Relaxed structures from a DFT study of an adlayer of N(CH3)2 on Al-terminated γ-TiAl(110)

They can include metastable forms and reference structures, such as a clean host or a free molecule. Learned potentials proposed many of the starting structures, and made any amorphous part.

A slab (Al48C14H42N7Ti36), relaxed in rev-vdW-DF2 with the first 48 atoms held:
147
Lattice="12.1905 0 0 -4.0635 11.2331 0 0 0 27.5" pbc="T T F"
Al 0 1.404 6
Al 4.064 1.404 6
Al 8.127 1.404 6
Al 0 4.212 6
Al 4.064 4.212 6
Al 8.127 4.212 6
Al 0 7.021 6
Al 4.064 7.021 6
Al 8.127 7.021 6
Al 0 9.829 6
Al 4.064 9.829 6
Al 8.127 9.829 6
Ti 2.032 0 7.404
Ti 6.095 0 7.404
Ti 10.159 0 7.404
Ti 2.032 2.808 7.404
Ti 6.095 2.808 7.404
Ti 10.159 2.808 7.404
Ti -2.032 5.617 7.404
Ti 2.032 5.617 7.404
Ti 6.095 5.617 7.404
Ti -2.032 8.425 7.404
Ti 2.032 8.425 7.404
Ti 6.095 8.425 7.404
Al 0 1.404 8.808
Al 4.064 1.404 8.808
Al 8.127 1.404 8.808
Al 0 4.212 8.808
Al 4.064 4.212 8.808
Al 8.127 4.212 8.808
Al 0 7.021 8.808
Al 4.064 7.021 8.808
Al 8.127 7.021 8.808
Al 0 9.829 8.808
Al 4.064 9.829 8.808
Al 8.127 9.829 8.808
Ti 2.032 0 10.212
Ti 6.095 0 10.212
Ti 10.159 0 10.212
Ti 2.032 2.808 10.212
Ti 6.095 2.808 10.212
Ti 10.159 2.808 10.212
Ti -2.032 5.617 10.212
Ti 2.032 5.617 10.212
Ti 6.095 5.617 10.212
Ti -2.032 8.425 10.212
Ti 2.032 8.425 10.212
Ti 6.095 8.425 10.212
Al 0.024 1.448 11.638
Al 4.065 1.435 11.605
Al 8.095 1.35 11.629
Al -0.024 4.167 11.638
Al 8.126 4.18 11.604
Al 4.095 4.265 11.629
Al -0.029 7.001 11.627
Al 8.155 7.025 11.578
Al -0.028 9.823 11.578
Al 8.157 9.847 11.627
Al 4.065 7.02 11.669
Al 4.062 9.828 11.67
Ti 5.949 0.004 12.96
Ti 10.305 0.019 13.016
Ti 2.04 0.057 13.036
Ti 9.979 2.739 13.017
Ti 2.211 2.875 13.017
Ti 1.886 5.594 13.016
Ti 6.241 5.61 12.96
Ti 10.151 5.557 13.036
Ti -2.031 8.423 12.992
Ti 1.946 8.415 13.035
Ti 6.181 8.431 13.035
Ti 6.096 2.807 13.086
Al 8.201 7.004 14.255
Al -0.074 9.843 14.255
Al 0.111 1.43 14.436
Al -0.112 4.183 14.436
Al 4.043 7.081 14.393
Al 4.084 9.765 14.393
Al 8.025 1.308 14.471
Al 4.165 4.305 14.471
Al 4.073 1.426 14.707
Al 8.117 4.187 14.707
Al -0.109 7.035 14.679
Al 8.231 9.812 14.679
N 0 2.806 15.906
N 4.12 5.76 15.893
N 4.006 11.086 15.893
H 10.112 2.488 16.176
H 2.079 3.124 16.175
H 2.017 5.698 16.178
H 6.222 5.827 16.181
H 1.905 11.019 16.18
H 6.109 11.147 16.178
N -0.075 7.203 16.527
N 8.2 9.641 16.526
N 4.04 1.419 16.561
N 8.15 4.192 16.561
H 7.468 7.672 16.567
H 0.658 9.171 16.57
H 7.215 2.325 16.798
C 11.013 2.631 16.782
C 1.178 2.979 16.782
H 4.974 3.287 16.799
C 2.93 5.864 16.761
C 5.3 5.958 16.759
H 9.112 6.05 16.797
H -0.985 10.794 16.795
C 2.826 10.886 16.758
C 5.196 10.98 16.761
H 0.777 0.336 16.928
H -0.777 5.274 16.927
H 2.873 6.873 17.209
H 5.283 6.972 17.198
H 2.842 9.872 17.195
H 5.254 9.971 17.208
C 0.347 8.368 17.255
C 7.779 8.474 17.253
C 3.562 0.346 17.394
H 11.16 1.76 17.439
H 1.327 2.098 17.424
C 4.479 2.507 17.395
C 7.711 3.104 17.395
H 10.866 3.511 17.427
H 1.031 3.848 17.441
C 8.629 5.264 17.395
C -0.394 6.155 17.458
C -3.67 10.687 17.459
H 6.891 0.379 17.591
H 9.198 0.482 17.581
H 2.992 5.129 17.581
H 5.299 5.231 17.59
H 8.587 8.082 17.905
H 1.217 8.154 17.917
H 6.91 8.688 17.916
H -0.461 8.759 17.908
H 8.555 2.642 17.956
H 3.634 2.968 17.956
H 7.808 5.726 17.988
H 0.32 11.118 17.985
H 2.823 0.71 18.136
H 9.368 4.899 18.137
H 0.491 5.851 18.061
H 7.637 10.991 18.063
H 5.203 2.164 18.162
H 6.987 3.447 18.162
H -1.167 6.475 18.186
H -2.896 10.366 18.185

A slab (Al48C14H42N7Ti36), relaxed in rev-vdW-DF2 with the first 48 atoms held:
147
Lattice="12.1905 0 0 -4.0635 11.2331 0 0 0 27.5" pbc="T T F"
Al 0 1.404 6
Al 4.064 1.404 6
Al 8.127 1.404 6
Al 0 4.212 6
Al 4.064 4.212 6
Al 8.127 4.212 6
Al 0 7.021 6
Al 4.064 7.021 6
Al 8.127 7.021 6
Al 0 9.829 6
Al 4.064 9.829 6
Al 8.127 9.829 6
Ti 2.032 0 7.404
Ti 6.095 0 7.404
Ti 10.159 0 7.404
Ti 2.032 2.808 7.404
Ti 6.095 2.808 7.404
Ti 10.159 2.808 7.404
Ti -2.032 5.617 7.404
Ti 2.032 5.617 7.404
Ti 6.095 5.617 7.404
Ti -2.032 8.425 7.404
Ti 2.032 8.425 7.404
Ti 6.095 8.425 7.404
Al 0 1.404 8.808
Al 4.064 1.404 8.808
Al 8.127 1.404 8.808
Al 0 4.212 8.808
Al 4.064 4.212 8.808
Al 8.127 4.212 8.808
Al 0 7.021 8.808
Al 4.064 7.021 8.808
Al 8.127 7.021 8.808
Al 0 9.829 8.808
Al 4.064 9.829 8.808
Al 8.127 9.829 8.808
Ti 2.032 0 10.212
Ti 6.095 0 10.212
Ti 10.159 0 10.212
Ti 2.032 2.808 10.212
Ti 6.095 2.808 10.212
Ti 10.159 2.808 10.212
Ti -2.032 5.617 10.212
Ti 2.032 5.617 10.212
Ti 6.095 5.617 10.212
Ti -2.032 8.425 10.212
Ti 2.032 8.425 10.212
Ti 6.095 8.425 10.212
Al 4.092 1.413 11.585
Al 8.101 1.375 11.625
Al 4.098 4.232 11.629
Al 8.097 4.205 11.57
Al -0.033 6.963 11.631
Al 4.086 7.065 11.641
Al 8.126 7.056 11.596
Al -0.005 9.8 11.608
Al 4.039 9.782 11.64
Al 8.161 9.882 11.629
Al 0.005 1.412 11.671
Al -0.001 4.215 11.67
Ti 2.172 0.012 12.957
Ti 6.105 2.8 12.979
Ti 10.06 2.798 13.022
Ti 2.203 5.63 13.042
Ti 9.992 5.621 12.953
Ti 6.118 5.684 13.022
Ti 1.846 8.352 13.017
Ti 6.283 8.49 13.026
Ti 2.022 11.172 13.043
Ti 5.968 11.201 13.011
Ti 2.123 2.837 13.058
Ti -2.037 8.42 13.077
Al 4.139 1.403 14.269
Al 8.049 4.222 14.252
Al -0.042 1.469 14.4
Al -0.027 4.148 14.374
Al 4.154 7.048 14.44
Al 3.965 9.799 14.43
Al -0.119 6.923 14.455
Al 8.257 9.922 14.48
Al 8.057 1.41 14.665
Al 4.259 4.219 14.724
Al 8.135 7.04 14.707
Al -0.05 9.8 14.699
N 0.099 0.152 15.898
N -0.078 5.467 15.871
N 4.016 8.421 15.905
H 2.199 0.349 16.133
H 2.022 5.517 16.063
H 1.933 8.088 16.12
H 10.193 0.032 16.221
H 10.021 5.444 16.238
H 6.097 8.668 16.22
N 8.13 1.585 16.513
H 5.529 2.277 16.523
H 8.957 3.514 16.522
N 4.509 4.116 16.564
N 8.037 6.984 16.557
N -0.047 9.787 16.553
C 1.289 0.389 16.74
H 7.012 5.141 16.702
C 1.141 5.329 16.687
C 2.802 8.331 16.742
C 11.116 0.18 16.794
H 4.993 0.389 16.783
C -1.229 5.287 16.778
H -1.009 7.933 16.764
C 5.181 8.537 16.808
H 8.945 8.855 16.879
H 3.25 10.942 16.923
H 1.224 4.303 17.096
H 3.816 6.025 17.056
H 1.225 1.384 17.221
C 8.671 2.713 17.22
C 5.038 2.954 17.236
H -1.213 4.271 17.21
H 11.057 1.157 17.304
C 7.506 5.894 17.337
H 2.6 9.28 17.257
H 5.286 7.628 17.42
C 8.469 8.036 17.44
C -0.494 8.692 17.371
C 0.429 10.857 17.387
C 7.748 0.566 17.453
C 4.105 5.089 17.544
H 1.125 6.039 17.531
H 2.925 7.563 17.521
H 5.052 9.393 17.488
H -2.705 10.862 17.537
H -1.178 6.006 17.614
H 7.142 10.632 17.567
H 4.254 2.398 17.794
H 9.582 2.447 17.801
H 7.946 3.127 17.949
H 8.296 5.399 17.941
H 0.347 8.203 17.915
H 3.671 0.11 17.959
H 5.806 3.248 17.983
H 7.621 8.455 18.027
H 8.612 0.209 18.057
H 6.754 6.258 18.067
H 1.155 10.499 18.147
H 6.994 0.934 18.179
H 3.25 4.742 18.163
H 9.205 7.669 18.185
H -1.205 9.03 18.152
H 4.927 5.315 18.253

A slab (Al48C14H42N7Ti36), relaxed in rev-vdW-DF2 with the first 48 atoms held:
147
Lattice="12.1905 0 0 -4.0635 11.2331 0 0 0 27.5" pbc="T T F"
Al 0 1.404 6
Al 4.064 1.404 6
Al 8.127 1.404 6
Al 0 4.212 6
Al 4.064 4.212 6
Al 8.127 4.212 6
Al 0 7.021 6
Al 4.064 7.021 6
Al 8.127 7.021 6
Al 0 9.829 6
Al 4.064 9.829 6
Al 8.127 9.829 6
Ti 2.032 0 7.404
Ti 6.095 0 7.404
Ti 10.159 0 7.404
Ti 2.032 2.808 7.404
Ti 6.095 2.808 7.404
Ti 10.159 2.808 7.404
Ti -2.032 5.617 7.404
Ti 2.032 5.617 7.404
Ti 6.095 5.617 7.404
Ti -2.032 8.425 7.404
Ti 2.032 8.425 7.404
Ti 6.095 8.425 7.404
Al 0 1.404 8.808
Al 4.064 1.404 8.808
Al 8.127 1.404 8.808
Al 0 4.212 8.808
Al 4.064 4.212 8.808
Al 8.127 4.212 8.808
Al 0 7.021 8.808
Al 4.064 7.021 8.808
Al 8.127 7.021 8.808
Al 0 9.829 8.808
Al 4.064 9.829 8.808
Al 8.127 9.829 8.808
Ti 2.032 0 10.212
Ti 6.095 0 10.212
Ti 10.159 0 10.212
Ti 2.032 2.808 10.212
Ti 6.095 2.808 10.212
Ti 10.159 2.808 10.212
Ti -2.032 5.617 10.212
Ti 2.032 5.617 10.212
Ti 6.095 5.617 10.212
Ti -2.032 8.425 10.212
Ti 2.032 8.425 10.212
Ti 6.095 8.425 10.212
Al -0.026 1.43 11.617
Al 4.081 1.378 11.648
Al 8.129 1.37 11.605
Al -0.007 4.188 11.622
Al 4.071 4.232 11.642
Al 8.122 4.222 11.574
Al -0.024 7.038 11.624
Al 8.161 7.012 11.582
Al 4.086 9.774 11.645
Al 8.127 9.841 11.596
Al -0.015 9.869 11.639
Al 4.049 7.044 11.692
Ti 10.036 2.788 12.941
Ti 1.867 0.006 12.995
Ti 2.101 2.796 12.956
Ti 6.127 2.784 13.022
Ti -1.984 5.6 13.011
Ti 6.141 5.649 12.955
Ti 1.923 5.651 13.028
Ti 6.257 8.428 12.979
Ti -2.042 8.471 13.039
Ti 2.189 11.188 13.018
Ti 1.858 8.443 13.068
Ti 6.112 11.211 13.071
Al 8.127 4.248 14.239
Al 8.194 6.975 14.276
Al -0.081 1.427 14.414
Al 4.087 1.425 14.412
Al 0.015 4.194 14.403
Al 4.044 4.152 14.402
Al 4.2 9.822 14.43
Al -0.062 9.898 14.451
Al 4.019 6.906 14.639
Al 8.107 1.436 14.721
Al 8.144 9.805 14.72
Al -0.053 7.059 14.756
N 4.034 0.075 15.904
N -0.116 2.835 15.877
N 4.117 8.469 15.882
N 4.179 5.364 15.987
H 10.01 3.253 16.076
H 6.303 5.356 16.121
H 2.053 8.837 16.054
H 6.132 0.048 16.186
H 1.937 0.172 16.196
H 6.16 8.005 16.242
H 1.953 2.705 16.294
H -1.511 5.273 16.45
H 2.108 5.378 16.484
N 8.083 1.58 16.582
N -0.399 7.041 16.591
H 9.196 7.733 16.562
N 8.203 9.593 16.566
C 10.828 2.825 16.666
H 7.671 3.643 16.707
C 5.428 5.083 16.726
C 2.9 8.592 16.707
C 2.855 0.106 16.789
C 5.22 0.211 16.768
C 0.999 2.754 16.836
C 5.264 8.302 16.8
H 10.534 1.807 16.942
H 4.628 10.841 16.899
H 11.402 0.213 17
H 5.484 4.007 16.963
C 3.082 5.201 16.962
H 5.267 1.23 17.198
C -1.07 5.929 17.213
H 2.678 7.654 17.23
H 0.38 8.912 17.151
C 8.668 8.414 17.25
H 5.485 9.233 17.339
C 7.792 2.759 17.354
H 3.106 4.183 17.386
H -1.258 10.425 17.404
C 8.39 0.493 17.473
H 2.924 0.971 17.47
H 0.894 1.862 17.472
H 0.994 3.636 17.496
H 3.018 9.383 17.463
C 7.78 10.585 17.517
H -1.232 3.407 17.59
H 5.024 7.537 17.553
C -0.005 7.991 17.601
H 1.112 10.73 17.607
H 5.465 5.636 17.68
H 7.842 7.852 17.745
H 3.205 5.899 17.809
H -0.385 5.331 17.855
H -1.899 6.26 17.875
H 6.86 2.654 17.953
H 7.53 0.217 18.122
H 8.602 2.984 18.081
H -2.807 8.675 18.057
H -3.567 10.948 18.147
H 9.224 0.74 18.167
H 7.02 10.196 18.228
H 0.779 7.587 18.282
H -0.858 8.265 18.253

A slab (Al48C16H48N8Ti36), relaxed in rev-vdW-DF2 with the first 48 atoms held:
156
Lattice="12.1905 0 0 -4.0635 11.2331 0 0 0 27.5" pbc="T T F"
Al 0 1.404 6
Al 4.064 1.404 6
Al 8.127 1.404 6
Al 0 4.212 6
Al 4.064 4.212 6
Al 8.127 4.212 6
Al 0 7.021 6
Al 4.064 7.021 6
Al 8.127 7.021 6
Al 0 9.829 6
Al 4.064 9.829 6
Al 8.127 9.829 6
Ti 2.032 0 7.404
Ti 6.095 0 7.404
Ti 10.159 0 7.404
Ti 2.032 2.808 7.404
Ti 6.095 2.808 7.404
Ti 10.159 2.808 7.404
Ti -2.032 5.617 7.404
Ti 2.032 5.617 7.404
Ti 6.095 5.617 7.404
Ti -2.032 8.425 7.404
Ti 2.032 8.425 7.404
Ti 6.095 8.425 7.404
Al 0 1.404 8.808
Al 4.064 1.404 8.808
Al 8.127 1.404 8.808
Al 0 4.212 8.808
Al 4.064 4.212 8.808
Al 8.127 4.212 8.808
Al 0 7.021 8.808
Al 4.064 7.021 8.808
Al 8.127 7.021 8.808
Al 0 9.829 8.808
Al 4.064 9.829 8.808
Al 8.127 9.829 8.808
Ti 2.032 0 10.212
Ti 6.095 0 10.212
Ti 10.159 0 10.212
Ti 2.032 2.808 10.212
Ti 6.095 2.808 10.212
Ti 10.159 2.808 10.212
Ti -2.032 5.617 10.212
Ti 2.032 5.617 10.212
Ti 6.095 5.617 10.212
Ti -2.032 8.425 10.212
Ti 2.032 8.425 10.212
Ti 6.095 8.425 10.212
Al -0.024 1.444 11.628
Al 4.087 1.365 11.628
Al 8.127 1.405 11.611
Al 0.029 4.172 11.619
Al 4.064 4.213 11.612
Al 8.098 4.254 11.619
Al 0 7.021 11.611
Al 8.151 6.982 11.628
Al 4.039 7.061 11.627
Al 4.093 9.788 11.619
Al 8.127 9.83 11.612
Al -0.03 9.871 11.619
Ti 1.865 0.028 12.996
Ti 2.198 2.783 12.995
Ti 10.013 2.831 12.966
Ti -1.886 5.597 12.966
Ti 5.929 5.644 12.995
Ti 1.886 8.447 12.966
Ti 6.262 8.399 12.996
Ti 2.178 11.213 12.966
Ti 6.094 2.815 13.051
Ti 2.033 5.613 13.051
Ti -2.034 8.432 13.051
Ti 6.097 11.229 13.051
Al -0.107 1.435 14.413
Al 4.171 1.377 14.412
Al 0.073 4.195 14.376
Al 8.054 4.233 14.376
Al 8.234 6.993 14.414
Al 3.955 7.051 14.412
Al 4.136 9.81 14.376
Al -0.072 9.851 14.376
Al 8.127 1.405 14.638
Al -0.001 7.022 14.638
Al 4.062 4.214 14.776
Al 8.126 9.83 14.78
N 0.035 2.834 15.855
N 8.091 5.595 15.856
N 4.096 8.449 15.855
N -0.034 11.213 15.855
H 1.946 0.253 16.026
H 2.12 2.564 16.028
H 6.006 5.865 16.027
H 6.18 8.176 16.027
H 10.147 2.931 16.273
H 10.169 5.5 16.275
H 2.018 8.549 16.272
H 2.044 11.115 16.274
N 8.131 1.404 16.493
N -0.005 7.027 16.493
N 4.063 4.215 16.65
C 2.802 0.018 16.666
C 1.263 2.799 16.667
H 6.611 2.815 16.696
H 1.514 5.615 16.699
C 6.863 5.63 16.666
H -1.53 8.434 16.689
C 5.323 8.412 16.666
N 8.126 9.831 16.654
H 5.591 11.229 16.692
C -1.083 2.999 16.799
C 9.209 5.43 16.8
C 2.978 8.615 16.798
C 1.084 11.048 16.799
H 11.886 0.648 16.904
H 4.384 2.168 16.9
H 3.741 6.262 16.899
H 8.429 7.781 16.905
H 1.449 3.765 17.149
H 6.676 4.665 17.149
H 5.51 9.376 17.15
H -1.449 10.287 17.15
C 8.944 0.556 17.314
C 7.32 2.251 17.316
H -0.999 3.965 17.313
H 9.125 4.465 17.315
C 0.804 6.179 17.318
C -0.82 7.874 17.312
H 3.063 9.579 17.314
H 0.999 10.083 17.315
H 2.899 0.779 17.453
H 1.166 2.041 17.456
C 4.2 3.065 17.499
C 3.925 5.365 17.498
H 6.959 6.389 17.455
H 5.226 7.651 17.454
C 8.253 8.68 17.504
C 7.999 10.983 17.503
H 5.111 0.592 17.577
H 11.145 2.224 17.578
H 9.17 6.206 17.579
H 3.013 7.838 17.576
H 7.932 2.966 17.912
H 0.192 5.465 17.913
H -0.212 8.593 17.907
H 4.271 11.071 17.908
H 9.519 1.14 18.06
H 6.744 1.667 18.062
H 3.296 2.896 18.125
H 4.829 5.534 18.124
H 1.379 6.764 18.064
H -1.395 7.29 18.059
H 7.347 8.519 18.129
H -3.286 11.144 18.128
H 5.041 3.177 18.215
H 3.084 5.253 18.214
H -3.097 8.785 18.221
H 7.159 10.878 18.22

A slab (Al48C16H48N8Ti36), relaxed in rev-vdW-DF2 with the first 48 atoms held:
156
Lattice="12.1905 0 0 -4.0635 11.2331 0 0 0 27.5" pbc="T T F"
Al 0 1.404 6
Al 4.064 1.404 6
Al 8.127 1.404 6
Al 0 4.212 6
Al 4.064 4.212 6
Al 8.127 4.212 6
Al 0 7.021 6
Al 4.064 7.021 6
Al 8.127 7.021 6
Al 0 9.829 6
Al 4.064 9.829 6
Al 8.127 9.829 6
Ti 2.032 0 7.404
Ti 6.095 0 7.404
Ti 10.159 0 7.404
Ti 2.032 2.808 7.404
Ti 6.095 2.808 7.404
Ti 10.159 2.808 7.404
Ti -2.032 5.617 7.404
Ti 2.032 5.617 7.404
Ti 6.095 5.617 7.404
Ti -2.032 8.425 7.404
Ti 2.032 8.425 7.404
Ti 6.095 8.425 7.404
Al 0 1.404 8.808
Al 4.064 1.404 8.808
Al 8.127 1.404 8.808
Al 0 4.212 8.808
Al 4.064 4.212 8.808
Al 8.127 4.212 8.808
Al 0 7.021 8.808
Al 4.064 7.021 8.808
Al 8.127 7.021 8.808
Al 0 9.829 8.808
Al 4.064 9.829 8.808
Al 8.127 9.829 8.808
Ti 2.032 0 10.212
Ti 6.095 0 10.212
Ti 10.159 0 10.212
Ti 2.032 2.808 10.212
Ti 6.095 2.808 10.212
Ti 10.159 2.808 10.212
Ti -2.032 5.617 10.212
Ti 2.032 5.617 10.212
Ti 6.095 5.617 10.212
Ti -2.032 8.425 10.212
Ti 2.032 8.425 10.212
Ti 6.095 8.425 10.212
Al -0.021 1.343 11.628
Al 8.122 1.41 11.575
Al 4.093 1.462 11.631
Al -0.039 4.182 11.614
Al 8.167 4.241 11.615
Al -0.001 7.018 11.577
Al 4.037 6.965 11.634
Al 8.154 7.079 11.642
Al 0.043 9.85 11.61
Al 4.019 9.802 11.611
Al 4.063 4.219 11.676
Al 8.13 9.836 11.691
Ti 2.192 0.016 13.005
Ti 6.1 0.042 13.024
Ti 1.924 2.785 13.002
Ti 10.143 2.775 13.017
Ti 6.211 2.876 12.977
Ti -2.019 5.647 13.034
Ti 1.895 5.558 12.978
Ti 6.221 5.646 13.011
Ti 2.022 8.395 13.021
Ti 5.972 8.403 13.003
Ti -1.899 8.474 12.991
Ti 5.937 11.178 12.98
Al -0.004 1.406 14.321
Al 8.116 1.419 14.258
Al 0.004 7.009 14.262
Al 4.08 1.412 14.414
Al 4.038 7.045 14.374
Al 8.135 7.006 14.425
Al 8.093 9.786 14.547
Al 4.047 4.214 14.555
Al -0.258 4.15 14.789
Al 8.459 4.234 14.787
Al 0.287 9.825 14.755
Al 3.764 9.835 14.777
N 12.123 0.097 15.793
N 4.25 2.718 15.907
N 3.878 5.75 15.852
N 8.207 8.298 15.923
H 5.931 5.403 16.132
H -1.878 8.278 16.139
H -2.146 10.663 16.14
H 6.348 3.044 16.183
H 6.133 8.572 16.226
H 5.975 11.187 16.182
H 2.207 3.028 16.286
H 1.816 5.336 16.29
C 1.161 0.069 16.614
C 10.933 0.417 16.62
N 8.401 4.177 16.65
C 2.636 5.976 16.643
H -1.147 6.129 16.609
H 2.31 7.018 16.562
N 0.199 9.719 16.615
N 3.841 9.957 16.639
H 7.607 0.792 16.676
H 1.608 1.058 16.727
H 5.761 1.459 16.739
H 10.778 1.5 16.682
H 9.091 2.211 16.741
C 5.512 2.523 16.666
N -0.285 4.218 16.659
C 5.05 5.644 16.741
H 0.453 7.645 16.699
C -2.774 8.174 16.761
C 7.051 8.47 16.819
C 3.136 2.882 16.853
H 3.915 0.508 16.966
H 7.68 6.095 17.017
H 4.126 7.935 17.069
H 0.491 2.349 17.244
C -0.744 5.407 17.33
H 5.249 6.569 17.295
H 9.435 7.203 17.272
C 8.759 3.01 17.408
C 0.354 8.507 17.37
H 7.18 9.372 17.433
C 3.692 11.186 17.366
H 3.027 2.024 17.532
H 3.294 3.759 17.495
H 4.903 4.85 17.486
H 6.946 7.633 17.524
H -2.754 8.951 17.539
C 0.004 10.815 17.523
H 11.062 0.043 17.65
C 7.947 5.188 17.561
C 4.023 8.89 17.585
H -3.128 10.914 17.62
H 5.406 2.91 17.693
C 0.172 3.298 17.671
H 2.819 5.763 17.71
H 0.072 5.892 17.909
H 8.644 0.18 17.995
H 7.905 2.632 18.013
H -0.512 8.317 18.039
H 1.252 8.529 18.021
H 9.577 3.22 18.127
H 7.062 4.856 18.147
H -1.542 5.175 18.062
H 2.823 11.16 18.055
H 4.923 9.044 18.221
H -0.878 10.657 18.184
H 0.869 10.96 18.203
H 1.019 3.718 18.259
H 8.72 5.449 18.315
H 3.167 8.804 18.286
H -0.627 3.077 18.41

A slab (Al48C16H48N8Ti36), relaxed in rev-vdW-DF2 with the first 48 atoms held:
156
Lattice="12.1905 0 0 -4.0635 11.2331 0 0 0 27.5" pbc="T T F"
Al 0 1.404 6
Al 4.064 1.404 6
Al 8.127 1.404 6
Al 0 4.212 6
Al 4.064 4.212 6
Al 8.127 4.212 6
Al 0 7.021 6
Al 4.064 7.021 6
Al 8.127 7.021 6
Al 0 9.829 6
Al 4.064 9.829 6
Al 8.127 9.829 6
Ti 2.032 0 7.404
Ti 6.095 0 7.404
Ti 10.159 0 7.404
Ti 2.032 2.808 7.404
Ti 6.095 2.808 7.404
Ti 10.159 2.808 7.404
Ti -2.032 5.617 7.404
Ti 2.032 5.617 7.404
Ti 6.095 5.617 7.404
Ti -2.032 8.425 7.404
Ti 2.032 8.425 7.404
Ti 6.095 8.425 7.404
Al 0 1.404 8.808
Al 4.064 1.404 8.808
Al 8.127 1.404 8.808
Al 0 4.212 8.808
Al 4.064 4.212 8.808
Al 8.127 4.212 8.808
Al 0 7.021 8.808
Al 4.064 7.021 8.808
Al 8.127 7.021 8.808
Al 0 9.829 8.808
Al 4.064 9.829 8.808
Al 8.127 9.829 8.808
Ti 2.032 0 10.212
Ti 6.095 0 10.212
Ti 10.159 0 10.212
Ti 2.032 2.808 10.212
Ti 6.095 2.808 10.212
Ti 10.159 2.808 10.212
Ti -2.032 5.617 10.212
Ti 2.032 5.617 10.212
Ti 6.095 5.617 10.212
Ti -2.032 8.425 10.212
Ti 2.032 8.425 10.212
Ti 6.095 8.425 10.212
Al -0.022 1.344 11.627
Al 8.122 1.409 11.575
Al 4.093 1.463 11.632
Al -0.04 4.183 11.613
Al 8.167 4.24 11.614
Al -0.001 7.019 11.577
Al 4.038 6.965 11.634
Al 8.155 7.078 11.641
Al 0.043 9.85 11.611
Al 4.02 9.802 11.611
Al 4.063 4.22 11.677
Al 8.131 9.836 11.688
Ti 2.19 0.018 13.005
Ti 6.1 0.042 13.025
Ti 1.921 2.786 13.002
Ti 10.143 2.775 13.017
Ti 6.213 2.876 12.979
Ti -2.02 5.648 13.034
Ti 1.892 5.559 12.979
Ti 6.226 5.645 13.011
Ti 2.023 8.395 13.022
Ti 5.978 8.402 13.002
Ti -1.902 8.474 12.99
Ti 5.939 11.178 12.979
Al -0.006 1.407 14.321
Al 8.117 1.417 14.258
Al 0.002 7.011 14.261
Al 4.077 1.413 14.414
Al 4.043 7.045 14.372
Al 8.135 7.009 14.429
Al 8.093 9.787 14.549
Al 4.046 4.213 14.555
Al -0.252 4.152 14.787
Al 8.454 4.234 14.784
Al 0.281 9.828 14.755
Al 3.762 9.83 14.781
N 12.111 0.099 15.793
N 3.886 5.75 15.848
N 4.244 2.719 15.907
N 8.222 8.302 15.929
H 5.934 5.362 16.128
H -1.863 8.262 16.135
H -2.158 10.666 16.139
H 6.347 3.005 16.168
H 6.154 8.598 16.24
H 5.963 11.191 16.184
H 2.2 3.037 16.285
H 1.821 5.361 16.285
C 1.148 0.07 16.616
C 10.921 0.421 16.62
N 8.393 4.171 16.646
C 2.649 5.988 16.643
H -1.126 6.141 16.601
H 2.338 7.035 16.57
N 0.198 9.725 16.615
N 3.84 9.948 16.643
H 7.552 0.775 16.68
H 1.595 1.059 16.731
H 10.767 1.504 16.68
H 9.056 2.195 16.728
C 5.501 2.52 16.671
N -0.279 4.224 16.657
C 5.061 5.637 16.733
H 0.49 7.656 16.698
H 5.723 1.453 16.78
C -2.757 8.171 16.762
C 7.072 8.481 16.83
C 3.128 2.888 16.852
H 3.869 0.505 16.966
H 7.69 6.096 17.018
H 4.179 7.935 17.078
H 0.482 2.35 17.25
C -0.733 5.417 17.325
H 5.286 6.569 17.264
H 9.444 7.204 17.279
C 8.742 2.999 17.4
C 0.377 8.516 17.37
C 3.665 11.174 17.37
H 3.016 2.032 17.533
H 3.291 3.765 17.492
H 4.899 4.866 17.497
H 6.958 7.639 17.529
H -2.724 8.954 17.534
H 7.214 9.377 17.45
C -0.02 10.815 17.523
C 7.952 5.186 17.561
C 4.051 8.888 17.591
H -3.14 10.912 17.621
H 11.049 0.049 17.65
H 5.408 2.944 17.684
C 0.168 3.303 17.673
H 2.829 5.765 17.708
H 0.083 5.897 17.908
H 8.616 0.19 17.993
H 7.89 2.631 18.013
H -0.486 8.312 18.041
H 1.275 8.554 18.02
H 9.571 3.197 18.11
H -1.538 5.191 18.051
H 2.802 11.126 18.066
H 7.066 4.861 18.151
H 4.947 9.068 18.225
H -0.898 10.637 18.185
H 0.841 10.981 18.203
H 1.016 3.719 18.263
H 8.73 5.44 18.311
H 3.198 8.781 18.294
H -0.634 3.09 18.41
